Relaxed surfaces of AuScSe2 (R-3m)

Miller indices refer to the conventional cell with roughly a = 3.9 Å, c = 23.9 Å. A slab's termination, or an adsorbate's site, needn't be the most stable one. Unless it was free, the lattice is the bulk crystal's, which may come from another functional.

A (01-15) slab (12 Au, 12 Sc and 24 Se atoms), relaxed in r2SCAN+rVV10:
48
Lattice="7.8354 0 0 1.9589 9.5546 0 0 0 31.309" pbc="T T F"
Se 7.862 5.614 8.508
Se 3.895 5.755 8.475
Se 7.826 2.193 8.687
Se 3.94 2.133 8.828
Sc 2.05 3.985 9.117
Sc 5.792 4.027 9.126
Au 9.737 9.341 9.202
Au 7.967 7.423 10.108
Au 3.782 7.512 10.114
Sc 3.926 1.732 11.416
Sc 7.823 1.677 11.404
Se 3.949 9.418 11.621
Se 7.792 9.372 11.59
Se 1.935 3.542 11.664
Se 5.897 3.557 11.67
Au 1.921 5.481 13.059
Au 5.918 5.424 13.167
Se 3.931 1.613 14.181
Se 7.822 1.62 14.165
Se 1.969 7.493 14.342
Sc 7.838 9.329 14.291
Sc 3.915 9.36 14.314
Se 5.867 7.491 14.365
Au 7.746 3.553 15.622
Au 4.007 3.509 15.687
Se 7.845 9.125 16.944
Sc 1.962 7.256 16.995
Sc 5.874 7.287 17.018
Se 3.908 9.122 16.967
Se 3.931 5.441 17.144
Se 7.822 5.448 17.128
Au 5.835 1.638 18.142
Au 1.996 1.58 18.25
Se 1.983 3.519 19.645
Se 5.856 3.504 19.639
Se 1.927 7.198 19.688
Se 5.92 7.244 19.719
Sc 7.828 5.329 19.893
Sc 3.93 5.384 19.905
Au 2.094 9.104 21.195
Au 5.745 9.193 21.201
Au 3.975 7.275 22.107
Sc 5.962 3.034 22.183
Sc 1.868 3.077 22.192
Se 7.814 4.928 22.481
Se 3.927 4.868 22.622
Se 7.859 1.306 22.834
Se 3.891 1.447 22.801

A (0 1 -1 11) slab (14 Au, 14 Sc and 28 Se atoms), relaxed in r2SCAN+rVV10 with the first 22 atoms held:
56
Lattice="7.8354 0 0 1.9589 14.6314 0 0 0 27.4013" pbc="T T F"
Se 1.959 2.038 11.662
Se 5.877 2.038 11.662
Au 3.918 6.185 11.915
Au 7.835 6.185 11.915
Se 1.959 10.332 12.168
Se 5.877 10.332 12.168
Sc 3.918 12.058 12.808
Sc 7.835 12.058 12.808
Se 1.959 13.784 13.448
Se 5.877 13.784 13.448
Au 1.959 3.3 13.701
Au 5.877 3.3 13.701
Se 3.918 7.447 13.954
Se 7.835 7.447 13.954
Sc 1.959 9.173 14.594
Sc 5.877 9.173 14.594
Se 3.918 10.899 15.234
Se 7.835 10.899 15.234
Au 3.918 0.415 15.487
Au 7.835 0.415 15.487
Se 1.959 4.562 15.74
Se 5.877 4.562 15.74
Se 6.22 8.115 7.921
Se 2.172 9.365 8.104
Se 3.955 1.703 8.583
Se 7.84 1.695 8.568
Au 3.243 7.438 9.153
Au 3.448 11.067 9.316
Sc 1.982 3.215 9.413
Sc 5.905 3.246 9.409
Sc 8.156 7.819 9.494
Au 8.401 10.81 9.49
Se 3.913 5.12 9.731
Se 7.888 5.153 9.694
Au 5.857 9.405 9.925
Se 3.965 13.237 10.315
Se 7.839 13.175 10.267
Sc 3.956 0.29 10.915
Sc 7.828 0.293 10.886
Sc 3.88 6.31 16.486
Sc 7.843 6.306 16.516
Se 5.83 7.994 17.086
Se 1.955 8.056 17.134
Au 3.937 11.827 17.476
Se 7.783 1.447 17.707
Se 3.922 1.479 17.67
Au 9.229 10.421 17.912
Sc 9.474 13.412 17.908
Sc 1.931 3.354 17.992
Sc 5.853 3.385 17.988
Au 6.346 10.164 18.086
Au 6.551 13.793 18.248
Se 3.881 4.896 18.819
Se 7.831 4.904 18.833
Se 7.622 11.866 19.298
Se 3.575 13.116 19.48

A (01-18) slab (7 Au, 7 Sc and 14 Se atoms), relaxed in r2SCAN+rVV10:
28
Lattice="3.9177 0 0 0 11.8816 0 0 0 28.8417" pbc="T T F"
Se 0 1.928 7.491
Se 0 5.43 7.878
Sc 1.959 3.583 8.194
Au 1.959 8.521 9.361
Se 1.959 10.962 9.379
Sc 0 0.857 9.89
Au 0 6.688 9.912
Se 1.959 2.576 10.595
Se 0 8.198 11.846
Sc 1.959 10.139 11.994
Se 0 0.019 12.521
Au 1.959 3.965 12.545
Se 1.959 5.651 14.243
Au 0 1.547 14.421
Sc 0 7.488 14.421
Se 1.959 9.325 14.599
Se 0 3.076 16.32
Au 1.959 11.011 16.296
Sc 1.959 4.838 16.848
Se 0 6.778 16.996
Se 1.959 0.518 18.247
Au 0 8.289 18.929
Sc 0 2.238 18.951
Se 1.959 4.014 19.463
Au 1.959 6.455 19.481
Sc 1.959 11.393 20.647
Se 0 9.546 20.964
Se 0 1.167 21.35
